Relaxed point defects in BaSm2PtO5 (P4/mbm)

Each is one defect in a periodic cell, named by the atoms that it adds and removes. Nearby atoms may have rearranged, and its site needn't be the most stable one. Unless it was free, the lattice is the bulk crystal's, which may come from another functional.

Ba in place of one O atom (Ba9O39Pt8Sm16, charge -4), loosely relaxed in r2SCAN:
72
Lattice="6.6833 6.6833 -5.9154 6.6833 -6.6833 -5.9154 -6.6833 6.6833 -5.9154" pbc="T T T"
Sm 7.813 4.559 -14.839
Sm 4.547 5.654 -14.723
O 4.251 7.706 -13.57
O 7.692 2.405 -13.414
O 5.821 4.203 -13.439
O 2.249 5.593 -12.996
Ba 3.609 3.167 -12.101
Ba 10.036 3.053 -11.877
Pt 6.766 3.331 -11.88
Ba 13.088 0.015 -11.815
Pt 3.367 6.671 -11.643
Ba 6.463 0.136 -11.54
O -1.151 4.169 -10.569
O 0.833 2.2 -10.502
O 11.036 0.991 -10.398
O 7.586 2.326 -10.353
Ba 1.633 4.907 -10.429
O 2.328 -0.852 -10.328
O 4.216 0.963 -10.284
O 5.903 4.272 -10.311
O 4.498 7.696 -10.343
O 0.882 9.237 -10.275
O -0.994 11.038 -10.334
O 9.194 -0.8 -9.95
O 9.915 3.318 -9.089
O 3.281 3.402 -9.104
Sm -2.207 5.482 -9.105
Sm -1.149 2.237 -9.01
O 0.023 6.556 -9.009
Sm 2.415 8.077 -9.022
Sm 8.945 1.236 -8.854
Sm 2.142 1.265 -8.931
Sm 5.472 2.302 -8.897
Sm 7.871 4.465 -8.887
Sm 4.702 5.682 -8.934
Sm -1.051 8.813 -8.898
O -3.31 9.967 -8.868
Sm 4.414 -1.11 -8.827
O 0.002 0.024 -8.82
O 6.648 0.142 -8.766
Sm 7.866 -2.11 -8.735
O 6.788 6.545 -8.561
O 2.653 6.032 -8.099
O -1.288 4.148 -7.673
Sm 0.91 4.665 -7.691
O 4.428 7.835 -7.557
O 7.704 -4.237 -7.506
O 5.731 -2.362 -7.475
O 2.36 -0.916 -7.469
O 4.188 1.033 -7.484
O -4.11 5.589 -7.473
O 7.626 2.517 -7.435
O 5.611 4.201 -7.445
O -2.248 7.543 -7.444
O 1.071 2.392 -7.224
Pt 6.573 -3.464 -6.062
Ba 6.536 0.27 -6.136
Pt 2.701 6.095 -6.054
Ba 0.001 0.018 -5.989
Ba -3.204 3.324 -6.049
Pt 3.33 -0.037 -5.948
Pt 6.663 3.435 -5.922
Pt -3.348 6.655 -5.943
Ba 3.428 3.141 -5.719
Pt 0.283 3.474 -5.541
O 2.352 -0.955 -4.437
O 4.314 0.939 -4.431
O 0.9 1.735 -4.335
O -0.79 4.538 -4.251
O -3.295 3.483 -3.115
Sm -0.99 2.244 -3.006
Sm 2.225 1.017 -2.852

Ba in place of one O atom (Ba9O39Pt8Sm16, charge +3, atomic moments summing to 0.8 μB), loosely relaxed in r2SCAN:
72
Lattice="6.6833 6.6833 -5.9154 6.6833 -6.6833 -5.9154 -6.6833 6.6833 -5.9154" pbc="T T T"
Sm 7.824 4.55 -14.814
Sm 4.531 5.554 -14.794
O 6.674 6.645 -14.802
O 5.777 4.25 -13.375
O 4.246 7.586 -13.43
O 7.588 2.371 -13.346
O 2.352 5.693 -13.193
Ba 3.642 3.081 -12.139
Ba 6.709 6.643 -11.877
Ba 3.302 10.05 -11.878
Pt 10.096 0.07 -11.807
Pt 6.718 3.355 -11.837
Pt 3.394 6.735 -11.751
Pt 0.015 10.059 -11.837
Ba 6.666 0.109 -11.653
Ba 1.567 4.902 -10.714
O 2.4 -0.889 -10.355
O 4.284 0.975 -10.363
O 0.802 2.243 -10.446
O -1.096 4.143 -10.446
O 9.098 -0.928 -10.333
O 10.952 0.925 -10.253
O 7.606 2.398 -10.319
O 5.761 4.27 -10.312
O 0.93 9.1 -10.313
O -0.942 10.945 -10.319
O 4.276 7.616 -10.211
O 3.072 3.555 -9.011
O 0.216 6.411 -9.015
O 3.332 -3.287 -8.878
Sm 7.864 -2.162 -8.858
Sm 4.437 -1.146 -8.907
O 6.65 0.059 -8.885
Sm 2.128 1.2 -8.944
Sm 8.898 1.188 -8.878
Sm -1.159 2.181 -8.925
Sm 5.504 2.252 -8.946
O 9.988 3.331 -8.887
Sm 7.893 4.481 -8.899
Sm -2.141 5.469 -8.945
Sm -1.088 8.844 -8.947
O -3.282 9.99 -8.884
Sm 4.666 5.616 -8.815
Sm 2.277 8.007 -8.814
Sm 1.138 4.479 -7.95
O 7.644 -4.286 -7.499
O 5.741 -2.382 -7.499
O 2.384 -0.881 -7.467
O 4.184 1.067 -7.489
O 7.594 2.435 -7.46
O -4.222 5.725 -7.467
O 2.609 5.951 -7.523
O -2.273 7.526 -7.488
O 5.714 4.245 -7.43
O 0.847 2.243 -7.334
O -1.097 4.188 -7.334
O 4.389 7.729 -7.346
Ba 6.421 0.303 -6.226
Pt 6.507 -3.52 -6.046
Pt 3.318 0.045 -5.961
Pt -3.295 6.658 -5.961
Ba 3.311 -3.294 -5.911
Ba -6.633 6.651 -5.911
Pt -0.064 3.276 -5.825
Ba 3.452 3.323 -5.737
O 2.454 -0.943 -4.44
O 4.317 0.941 -4.448
O 0.966 2.431 -4.372
O -0.91 4.306 -4.372
O 0.055 -0.011 -2.962
Sm 2.196 1.094 -2.993
Sm -1.111 2.23 -2.937

Ba in place of one O atom (Ba9O39Pt8Sm16, charge +1, atomic moments summing to 0.6 μB), loosely relaxed in r2SCAN:
72
Lattice="6.6833 6.6833 -5.9154 6.6833 -6.6833 -5.9154 -6.6833 6.6833 -5.9154" pbc="T T T"
Sm 7.826 4.544 -14.821
Sm 4.541 5.601 -14.788
O 6.691 6.636 -14.807
O 4.259 7.599 -13.538
O 7.598 2.385 -13.378
O 5.767 4.248 -13.384
O 2.312 5.652 -13.133
Ba 3.596 3.144 -12.137
Pt 6.718 3.348 -11.854
Ba 6.638 6.664 -11.892
Ba 3.324 9.979 -11.892
Pt 10.114 0.088 -11.849
Ba 6.686 0.109 -11.652
Pt 3.315 6.655 -11.622
O 0.805 2.167 -10.512
O -1.174 4.145 -10.512
Ba 1.484 4.828 -10.546
O 2.402 -0.894 -10.354
O 4.273 0.98 -10.356
O 9.155 -0.871 -10.288
O 10.987 0.96 -10.317
O 7.62 2.403 -10.33
O 5.765 4.246 -10.323
O 0.904 9.105 -10.323
O -0.938 10.96 -10.33
O 4.311 7.651 -10.209
O 3.329 -3.277 -8.89
Sm 7.881 -2.144 -8.858
Sm 4.432 -1.14 -8.914
O 6.66 0.061 -8.893
Sm 2.122 1.217 -8.936
Sm 8.944 1.198 -8.872
Sm -1.14 2.201 -8.93
Sm 5.501 2.253 -8.933
O 9.979 3.348 -8.892
O 3.09 3.488 -8.923
Sm 7.887 4.483 -8.905
Sm -2.123 5.462 -8.938
Sm 4.651 5.636 -8.888
O 0.147 6.431 -8.922
Sm 2.295 7.992 -8.889
Sm -1.088 8.841 -8.932
O -3.28 10 -8.894
Sm 1.163 4.502 -7.764
O 2.684 6.026 -7.643
O 7.666 -4.282 -7.507
O 5.744 -2.361 -7.507
O 2.386 -0.879 -7.47
O 4.215 1.037 -7.481
O 7.591 2.425 -7.469
O 5.728 4.255 -7.463
O -4.219 5.726 -7.47
O -2.302 7.555 -7.481
O 0.831 2.222 -7.311
O -1.118 4.171 -7.311
O 4.421 7.761 -7.346
Ba 6.488 0.253 -6.22
Pt 6.501 -3.525 -6.074
Pt 3.322 0.042 -5.958
Pt -3.298 6.662 -5.958
Ba 3.306 -3.299 -5.933
Pt 6.691 3.375 -5.938
Ba -6.639 6.646 -5.932
Pt -0.116 3.224 -5.792
Ba 3.452 3.343 -5.737
O 2.449 -0.941 -4.439
O 4.322 0.93 -4.44
O 0.967 2.417 -4.351
O -0.923 4.308 -4.352
O 0.066 -0.015 -2.974
Sm 2.204 1.089 -2.998
Sm -1.098 2.242 -2.953

Ba in place of one O atom (Ba9O39Pt8Sm16, charge -1, atomic moments summing to 0.8 μB), loosely relaxed in r2SCAN:
72
Lattice="6.6833 6.6833 -5.9154 6.6833 -6.6833 -5.9154 -6.6833 6.6833 -5.9154" pbc="T T T"
Ba 6.647 6.638 -15.477
Sm 4.139 5.239 -14.676
O 3.285 3.219 -14.574
O 9.998 3.227 -14.565
Sm 8.064 4.158 -14.616
O 3.285 10.077 -14.61
O 4.814 7.192 -13.804
O 5.882 4.305 -13.388
O 2.218 5.777 -13.38
O 7.599 2.247 -13.323
Pt 3.072 6.967 -11.925
Pt 3.323 0.039 -11.806
Ba 6.705 -0.003 -11.804
Pt 10.081 0.031 -11.836
Pt 6.731 3.322 -11.831
Ba 3.266 3.404 -11.759
Ba 0.015 6.645 -11.796
Ba 6.554 6.778 -11.812
Pt 0.004 10.087 -11.798
O 11.032 1.158 -10.451
O 4.37 1.001 -10.369
O 1.023 2.381 -10.366
O 4.143 7.79 -10.411
O 9.125 -0.856 -10.265
O 7.679 2.428 -10.277
O 5.737 4.227 -10.34
O -0.948 4.306 -10.325
O 0.918 9.118 -10.269
O 2.464 -0.902 -10.179
O -1.016 10.887 -10.226
O 2.491 5.439 -10.07
Sm 7.634 -2.158 -8.972
Sm 2.167 7.633 -8.991
O 6.657 0.028 -8.914
Sm 5.65 2.187 -8.856
Sm 7.88 4.483 -8.937
Sm 4.44 5.461 -8.929
Sm -2.169 5.633 -8.858
O -0.001 6.672 -8.942
Sm 4.472 -1.092 -8.77
Sm 2.524 1.298 -8.799
Sm -1.334 2.487 -8.778
Sm -1.116 8.848 -8.831
Sm 8.929 1.131 -8.749
O 3.44 3.307 -8.66
Sm 1.133 4.38 -8.732
O 0.642 1.706 -7.822
O 7.5 -4.257 -7.538
O 7.572 2.486 -7.456
O -4.333 5.84 -7.454
O 4.302 7.522 -7.527
O 2.334 -0.866 -7.423
O -0.943 4.426 -7.413
O 5.823 4.365 -7.444
O 2.439 5.74 -7.392
O -2.382 7.583 -7.417
O 5.688 -2.354 -7.345
O 4.392 0.986 -7.345
Pt 0.255 3.575 -5.997
Ba 3.397 -3.369 -5.866
Pt 6.679 -3.346 -5.92
Pt 3.337 0.034 -5.905
Ba 3.395 3.407 -5.896
Ba -3.329 3.448 -5.844
O 1.119 2.549 -4.482
O 2.47 -0.978 -4.418
O 4.27 0.979 -4.384
O -1.222 4.224 -4.161
O -0.01 0.045 -3.183
Sm 2.199 1.225 -3.067
Sm -1.268 2.249 -3.061
Ba -0.006 0.097 -0.709

Ba in place of one O atom (Ba9O39Pt8Sm16, charge -3, atomic moments summing to 0.5 μB), loosely relaxed in r2SCAN:
72
Lattice="6.6833 6.6833 -5.9154 6.6833 -6.6833 -5.9154 -6.6833 6.6833 -5.9154" pbc="T T T"
Sm 7.819 4.567 -14.842
Sm 4.548 5.653 -14.758
O 4.25 7.69 -13.552
O 7.665 2.41 -13.416
O 5.807 4.212 -13.432
O 2.255 5.598 -12.993
Ba 3.605 3.175 -12.114
Ba 10.038 3.064 -11.871
Pt 6.757 3.343 -11.88
Ba 13.102 0.017 -11.815
Pt 3.361 6.664 -11.629
Ba 6.475 0.146 -11.54
O -1.145 4.171 -10.567
O 0.84 2.201 -10.504
O 11.038 0.983 -10.388
Ba 1.607 4.87 -10.388
O 2.338 -0.855 -10.347
O 4.214 0.963 -10.305
O 7.575 2.346 -10.35
O 5.887 4.277 -10.322
O 4.487 7.698 -10.339
O 0.889 9.222 -10.286
O -0.978 11.026 -10.336
O 9.188 -0.799 -9.959
O 9.918 3.319 -9.082
O 3.289 3.386 -9.092
Sm -2.199 5.478 -9.1
Sm -1.147 2.231 -9.001
O 0.017 6.562 -9.005
Sm 2.412 8.076 -8.991
Sm 8.949 1.24 -8.872
Sm 2.135 1.268 -8.93
Sm 5.466 2.294 -8.903
Sm 7.882 4.466 -8.89
Sm 4.708 5.682 -8.919
Sm -1.061 8.81 -8.906
O -3.307 9.972 -8.879
Sm 4.422 -1.116 -8.829
O 0.009 0.016 -8.827
O 6.648 0.142 -8.773
Sm 7.865 -2.106 -8.743
O 6.793 6.538 -8.566
O 2.655 6.023 -8.106
O -1.293 4.153 -7.664
Sm 0.9 4.668 -7.676
O 4.427 7.83 -7.55
O 7.709 -4.236 -7.502
O 5.732 -2.354 -7.466
O 2.366 -0.907 -7.464
O 4.208 1.019 -7.462
O -4.11 5.609 -7.465
O 7.631 2.507 -7.436
O 5.62 4.188 -7.446
O -2.261 7.555 -7.429
O 1.056 2.389 -7.233
Pt 6.575 -3.463 -6.061
Ba 6.549 0.27 -6.143
Pt 2.712 6.11 -6.06
Ba -0.007 0.024 -5.998
Pt 3.33 -0.029 -5.954
Ba -3.198 3.326 -6.044
Pt 6.674 3.428 -5.925
Pt -3.343 6.66 -5.942
Ba 3.43 3.155 -5.734
Pt 0.269 3.465 -5.534
O 2.37 -0.958 -4.457
O 4.311 0.937 -4.45
O 0.892 1.728 -4.342
O -0.805 4.532 -4.256
O -3.301 3.484 -3.099
Sm -0.995 2.245 -2.998
Sm 2.222 1.028 -2.866

Sm in place of one O atom (Ba8O39Pt8Sm17, charge +1), loosely relaxed in r2SCAN:
72
Lattice="6.6833 6.6833 -5.9154 6.6833 -6.6833 -5.9154 -6.6833 6.6833 -5.9154" pbc="T T T"
O 3.36 3.34 -14.775
Sm 7.853 4.525 -14.823
Sm 4.577 5.594 -14.773
O 6.697 6.665 -14.791
O 4.227 7.625 -13.49
O 7.722 2.48 -13.36
O 5.852 4.284 -13.387
O 2.222 5.506 -12.976
Ba 3.826 3.032 -12.174
Ba 6.642 6.704 -11.887
Ba 3.309 9.954 -11.865
Pt 10.106 0.087 -11.774
Pt 6.787 3.369 -11.838
Ba 6.695 0.092 -11.632
Pt 3.288 6.555 -11.595
Sm 1.783 4.456 -10.821
O 0.838 2.181 -10.519
O 2.405 -0.889 -10.332
O 4.312 0.938 -10.349
O 11.046 0.994 -10.31
O 7.655 2.373 -10.338
O 5.808 4.193 -10.27
O -0.68 4.362 -10.295
O 0.92 9.11 -10.323
O -0.958 10.961 -10.338
O 9.159 -0.848 -10.202
O 4.272 7.608 -10.23
O 3.04 3.554 -9.162
Sm 4.451 -1.136 -8.9
Sm 2.123 1.203 -8.939
Sm 8.96 1.23 -8.87
Sm -1.134 2.218 -8.904
Sm 5.573 2.185 -8.889
Sm 7.853 4.51 -8.925
Sm -2.198 5.521 -8.905
Sm 4.562 5.585 -8.92
O 6.703 6.642 -8.948
Sm 2.243 7.91 -8.864
Sm -1.077 8.835 -8.946
Sm 7.87 -2.164 -8.807
O 6.697 0.059 -8.804
O 0.006 6.726 -8.705
Sm 0.991 4.698 -8.135
O 7.469 -4.348 -7.536
O 2.41 -0.889 -7.472
O 4.185 1.081 -7.481
O 7.638 2.462 -7.463
O 5.669 4.218 -7.463
O -2.402 7.522 -7.533
O 5.669 -2.366 -7.441
O 0.846 2.348 -7.412
O -4.284 5.715 -7.444
O 2.576 5.855 -7.384
O 4.33 7.7 -7.388
O -1.174 4.223 -7.318
Pt 6.485 -3.499 -6.024
Ba 3.32 -3.289 -5.961
Pt 3.329 0.06 -5.96
Ba 6.555 0.163 -6.049
Pt -3.323 6.645 -5.953
Ba 6.698 6.64 -5.96
Pt -0.058 3.333 -5.86
Pt 6.669 3.361 -5.94
Ba 3.377 3.383 -5.799
O 4.306 0.973 -4.45
O 2.448 -0.9 -4.427
O 0.99 2.447 -4.415
O -0.854 4.353 -4.344
O 3.358 -3.3 -3.095
Sm 2.161 1.132 -3.004
Sm -1.16 2.234 -3.015
O -3.325 3.387 -3.043

Sm in place of one O atom (Ba8O39Pt8Sm17, charge +3), loosely relaxed in r2SCAN:
72
Lattice="6.6833 6.6833 -5.9154 6.6833 -6.6833 -5.9154 -6.6833 6.6833 -5.9154" pbc="T T T"
O 3.404 3.342 -14.757
Sm 7.866 4.525 -14.827
Sm 4.598 5.619 -14.793
O 4.214 7.555 -13.464
O 7.574 2.331 -13.393
O 5.809 4.278 -13.38
O 2.096 5.436 -12.814
Ba 3.652 3.126 -12.058
Pt 6.743 3.34 -11.861
Ba 6.653 6.655 -11.875
Ba 3.315 9.994 -11.875
Pt 10.116 0.089 -11.754
Ba 6.707 0.102 -11.628
Pt 3.241 6.582 -11.555
Sm 1.447 4.786 -10.679
O 0.856 2.321 -10.461
O -1.017 4.196 -10.459
O 2.405 -0.869 -10.365
O 4.302 0.978 -10.347
O 11.044 1.019 -10.297
O 7.64 2.389 -10.343
O 5.79 4.236 -10.317
O 4.316 7.657 -10.278
O 0.897 9.131 -10.318
O -0.951 10.979 -10.342
O 9.173 -0.854 -10.181
O 2.944 3.741 -9.232
O 0.4 6.284 -9.232
Sm 2.124 1.176 -8.956
Sm -2.165 5.464 -8.957
Sm 4.449 -1.145 -8.907
O 0.035 -0.007 -8.911
Sm 8.961 1.255 -8.878
Sm -1.146 2.194 -8.887
Sm 5.585 2.209 -8.925
Sm 7.868 4.524 -8.913
Sm 4.595 5.61 -8.896
Sm 2.27 7.935 -8.894
Sm -1.13 8.925 -8.924
Sm 7.865 -2.162 -8.79
O 6.686 0.061 -8.842
Sm 1.135 4.476 -7.945
O 7.598 -4.335 -7.513
O 5.691 -2.428 -7.512
O 2.413 -0.869 -7.482
O 4.167 1.132 -7.489
O 7.62 2.468 -7.466
O 5.673 4.231 -7.478
O -4.21 5.753 -7.482
O -2.208 7.507 -7.489
O 4.339 7.679 -7.387
O 0.883 2.25 -7.325
O -1.091 4.224 -7.325
O 2.552 5.891 -7.349
Pt 6.496 -3.531 -6.066
Ba 6.47 0.31 -6.144
Pt 3.327 0.072 -5.966
Pt -3.269 6.667 -5.966
Ba 3.319 -3.29 -5.943
Pt 6.683 3.4 -5.945
Ba -6.63 6.66 -5.944
Pt -0.051 3.29 -5.816
Ba 3.444 3.364 -5.714
O 2.474 -0.938 -4.449
O 4.321 0.959 -4.431
O 0.985 2.456 -4.366
O -0.884 4.325 -4.365
O 3.335 -3.308 -2.995
O 0.05 -0.025 -3.006
Sm 2.197 1.106 -2.993
Sm -1.129 2.212 -2.971
O -3.365 3.391 -3.006

Sm in place of one O atom (Ba8O39Pt8Sm17, charge +5), loosely relaxed in r2SCAN:
72
Lattice="6.6833 6.6833 -5.9154 6.6833 -6.6833 -5.9154 -6.6833 6.6833 -5.9154" pbc="T T T"
Sm 6.682 6.681 -15.444
Sm 8.088 4.192 -14.633
Sm 4.19 5.279 -14.631
O 5.939 4.386 -13.428
O 4.382 7.431 -13.425
O 7.687 2.321 -13.307
O 2.321 5.68 -13.306
Pt 3.251 0.028 -11.79
Ba 6.682 0.001 -11.804
Pt 10.115 -0.028 -11.79
Pt -0.029 3.252 -11.789
Ba 3.31 3.271 -11.792
Pt 6.738 3.352 -11.85
Pt 3.352 6.629 -11.848
Ba 0.001 6.684 -11.804
Pt 0.028 10.115 -11.791
Ba 3.271 10.056 -11.793
O 5.752 4.253 -10.356
O 4.249 7.618 -10.354
O 9.11 -0.932 -10.266
O 2.035 -0.661 -10.256
O 11.326 0.662 -10.253
O 4.256 0.931 -10.266
O 0.659 2.038 -10.252
O 7.611 2.38 -10.311
O -0.931 4.256 -10.265
O 2.381 5.755 -10.31
O 0.933 9.111 -10.267
O -0.664 11.329 -10.257
Sm 7.869 4.48 -8.953
Sm 4.479 5.498 -8.955
O 3.427 -3.312 -8.863
Sm 7.736 -2.205 -8.868
O 6.683 0.001 -8.865
Sm 5.628 2.207 -8.87
O 9.94 3.312 -8.867
O 3.314 3.426 -8.867
Sm -2.206 5.629 -8.87
O 0 6.684 -8.866
Sm 2.206 7.738 -8.868
O -3.311 9.939 -8.862
Sm 4.576 -1.094 -8.82
Sm 8.79 1.096 -8.825
Sm 1.095 4.578 -8.823
Sm -1.095 8.791 -8.823
Sm 2.489 1.404 -8.719
Sm -1.403 2.492 -8.715
O 7.568 -4.292 -7.472
O 2.304 -0.745 -7.513
O 0.751 2.309 -7.509
O 5.801 4.294 -7.475
O -4.293 5.8 -7.475
O 4.294 7.568 -7.473
O 5.795 -2.367 -7.36
O 4.362 1.007 -7.391
O 7.573 2.368 -7.362
O -1.008 4.363 -7.389
O 2.37 5.794 -7.362
O -2.367 7.572 -7.361
Ba 3.412 -3.373 -5.877
Pt 3.333 0.055 -5.933
Pt -0.054 3.335 -5.932
Ba 3.373 3.412 -5.876
Ba 0.002 0.002 -5.772
O 2.434 -0.934 -4.44
O 4.302 0.929 -4.394
O 0.937 2.438 -4.439
O -0.931 4.303 -4.392
O 0 0.003 -3.109
Sm 2.204 1.187 -3.037
Sm -1.186 2.205 -3.038
Ba 0.001 0.001 -0.629

Sm in place of one O atom (Ba8O39Pt8Sm17, charge -1, atomic moments summing to 1.2 μB), loosely relaxed in r2SCAN:
72
Lattice="6.6833 6.6833 -5.9154 6.6833 -6.6833 -5.9154 -6.6833 6.6833 -5.9154" pbc="T T T"
Sm 7.831 4.574 -14.872
Sm 4.559 5.604 -14.769
O 3.452 3.236 -14.677
O 4.232 7.575 -13.511
O 7.666 2.414 -13.446
O 5.851 4.258 -13.394
O 1.926 5.267 -12.588
Ba 3.618 3.153 -12.007
Ba 10.05 3.211 -11.911
Pt 6.778 3.314 -11.882
Ba 6.618 6.662 -11.947
Ba 3.321 9.955 -11.947
Pt 3.176 6.515 -11.573
Ba 6.703 0.079 -11.514
O 0.862 2.298 -10.5
O -1.041 4.203 -10.501
O 2.339 -0.798 -10.358
O 10.892 0.87 -10.423
Sm 1.423 4.762 -10.389
O 4.34 7.679 -10.407
O -0.972 11.008 -10.351
O 4.26 0.996 -10.312
O 7.665 2.369 -10.35
O 5.826 4.154 -10.326
O 0.813 9.168 -10.325
O 9.143 -0.887 -9.539
O 2.977 3.569 -9.08
O 0.229 6.318 -9.081
Sm -1.171 2.171 -8.966
Sm 7.918 4.488 -8.956
Sm 4.714 5.691 -9.04
Sm 2.349 8.054 -9.04
Sm 4.415 -1.108 -8.892
O 0.001 0.041 -8.925
Sm 8.947 1.216 -8.86
Sm 2.119 1.261 -8.935
Sm 5.536 2.252 -8.862
Sm -2.08 5.46 -8.936
Sm -1.088 8.876 -8.862
O 6.58 0.108 -8.763
Sm 7.799 -2.227 -8.649
O 2.763 6.103 -8.049
Sm 1.28 4.621 -7.634
O 4.573 7.899 -7.552
O 7.598 -4.416 -7.485
O 5.61 -2.428 -7.485
O 2.381 -0.85 -7.487
O 4.125 1.177 -7.452
O 7.602 2.506 -7.478
O 5.757 4.324 -7.531
O -4.191 5.721 -7.486
O -2.164 7.466 -7.452
O 0.845 2.279 -7.313
O -1.062 4.185 -7.313
Pt 6.526 -3.501 -6.066
Ba 6.497 0.278 -6.093
Pt 3.197 6.546 -6.146
Pt 3.328 0.053 -5.95
Pt 6.657 3.437 -5.967
Ba 6.554 6.707 -5.993
Pt -3.287 6.668 -5.95
Pt -0.084 3.257 -5.78
Ba 3.421 3.365 -5.595
O 2.546 -1.006 -4.445
O 4.338 0.918 -4.397
O 1.076 2.481 -4.349
O -0.861 4.417 -4.349
O 0.149 -0.028 -3.164
O -3.367 3.487 -3.159
Sm -1.076 2.265 -3.121
O 3.383 -3.341 -3.011
Sm 2.235 1.072 -2.976

Sm in place of one O atom (Ba8O39Pt8Sm17, charge +2, atomic moments summing to 0.7 μB), loosely relaxed in r2SCAN:
72
Lattice="6.6833 6.6833 -5.9154 6.6833 -6.6833 -5.9154 -6.6833 6.6833 -5.9154" pbc="T T T"
O 3.405 3.346 -14.776
Sm 7.856 4.538 -14.832
Sm 4.591 5.622 -14.807
O 4.201 7.542 -13.471
O 7.576 2.355 -13.399
O 5.789 4.275 -13.383
O 2.086 5.425 -12.826
Ba 3.609 3.143 -12.066
Pt 6.727 3.339 -11.866
Ba 6.635 6.66 -11.884
Ba 3.32 9.975 -11.884
Pt 10.142 0.116 -11.799
Ba 6.705 0.101 -11.628
Pt 3.198 6.538 -11.534
O 0.851 2.277 -10.502
O -1.063 4.192 -10.502
Sm 1.384 4.725 -10.539
O 2.399 -0.861 -10.364
O 4.294 0.982 -10.347
O 11.03 1.004 -10.288
O 7.644 2.403 -10.349
O 5.774 4.225 -10.325
O 4.282 7.622 -10.252
O 0.885 9.114 -10.326
O -0.937 10.984 -10.349
O 9.184 -0.843 -10.21
O 2.957 3.668 -9.148
O 0.328 6.297 -9.148
Sm 4.442 -1.138 -8.918
O 0.026 -0.005 -8.905
O 6.69 0.062 -8.86
Sm 2.122 1.213 -8.946
Sm 8.964 1.248 -8.891
Sm -1.132 2.209 -8.88
Sm 5.577 2.212 -8.925
Sm 7.881 4.513 -8.916
Sm -2.128 5.463 -8.947
Sm 4.616 5.612 -8.903
Sm 2.272 7.956 -8.903
Sm -1.128 8.917 -8.925
Sm 7.871 -2.155 -8.804
Sm 1.181 4.521 -7.773
O 7.617 -4.326 -7.524
O 5.7 -2.409 -7.524
O 2.409 -0.869 -7.482
O 4.176 1.12 -7.488
O 7.617 2.447 -7.467
O 5.698 4.233 -7.483
O -4.21 5.75 -7.482
O 2.688 6.028 -7.547
O -2.219 7.517 -7.487
O 0.868 2.239 -7.313
O -1.101 4.209 -7.313
O 4.427 7.768 -7.332
Ba 6.486 0.266 -6.15
Pt 6.517 -3.509 -6.086
Ba 3.326 -3.28 -5.95
Pt 3.33 0.067 -5.966
Ba -6.621 6.666 -5.95
Pt -3.273 6.671 -5.965
Pt 6.683 3.384 -5.95
Pt -0.094 3.247 -5.804
Ba 3.444 3.362 -5.713
O 2.482 -0.944 -4.449
O 4.325 0.951 -4.432
O 0.976 2.431 -4.358
O -0.909 4.317 -4.359
O 3.338 -3.317 -2.989
O 0.063 -0.032 -3.018
Sm 2.205 1.099 -3.002
Sm -1.12 2.221 -2.993
O -3.372 3.404 -3.018

Sm in place of one O atom (Ba8O39Pt8Sm17, charge +4, atomic moments summing to 0.8 μB), loosely relaxed in r2SCAN:
72
Lattice="6.6833 6.6833 -5.9154 6.6833 -6.6833 -5.9154 -6.6833 6.6833 -5.9154" pbc="T T T"
O 3.401 3.334 -14.769
Sm 7.854 4.532 -14.822
Sm 4.576 5.578 -14.81
O 7.562 2.33 -13.368
O 5.803 4.273 -13.378
O 4.141 7.481 -13.413
O 2.144 5.484 -12.878
Ba 3.669 3.103 -12.072
Ba 6.713 6.638 -11.865
Ba 3.297 10.053 -11.865
Pt 6.736 3.347 -11.849
Pt 10.118 0.092 -11.743
Pt 3.315 6.655 -11.658
Ba 6.691 0.093 -11.628
Sm 1.445 4.785 -10.761
O 2.395 -0.866 -10.364
O 0.846 2.335 -10.441
O -1.004 4.187 -10.44
O 4.288 0.984 -10.344
O 7.636 2.398 -10.338
O 5.788 4.248 -10.306
O 0.908 9.128 -10.306
O -0.943 10.976 -10.338
O 9.154 -0.873 -10.207
O 11.022 0.997 -10.25
O 4.264 7.605 -10.237
O 2.949 3.841 -9.317
O 0.502 6.289 -9.317
Sm 2.116 1.163 -8.955
Sm -2.178 5.456 -8.956
O 3.315 -3.287 -8.908
Sm 4.446 -1.148 -8.902
O 0.015 0.002 -8.884
O 6.677 0.058 -8.854
Sm 8.921 1.233 -8.894
Sm -1.145 2.196 -8.884
Sm 5.581 2.206 -8.93
Sm 7.875 4.512 -8.906
Sm -1.134 8.922 -8.93
Sm 7.856 -2.17 -8.811
Sm 4.631 5.598 -8.829
Sm 2.258 7.971 -8.829
Sm 1.15 4.49 -7.981
O 7.593 -4.329 -7.514
O 5.697 -2.433 -7.514
O 2.406 -0.866 -7.478
O 4.155 1.141 -7.488
O 7.616 2.461 -7.463
O 5.673 4.219 -7.452
O -4.207 5.747 -7.478
O -2.198 7.495 -7.488
O 2.566 5.906 -7.354
O 4.36 7.7 -7.356
O 0.901 2.27 -7.337
O -1.07 4.241 -7.337
Ba 6.447 0.327 -6.156
Pt 6.494 -3.532 -6.061
Pt 3.33 0.068 -5.964
Pt -3.273 6.67 -5.964
Ba 3.318 -3.286 -5.932
Pt 6.689 3.393 -5.934
Ba -6.626 6.658 -5.932
Pt -0.054 3.286 -5.828
Ba 3.436 3.348 -5.713
O 2.476 -0.948 -4.448
O 4.327 0.945 -4.428
O 0.968 2.439 -4.373
O -0.902 4.308 -4.373
O 3.344 -3.327 -2.969
O 0.055 -0.027 -2.993
Sm 2.194 1.103 -2.987
Sm -1.126 2.214 -2.96
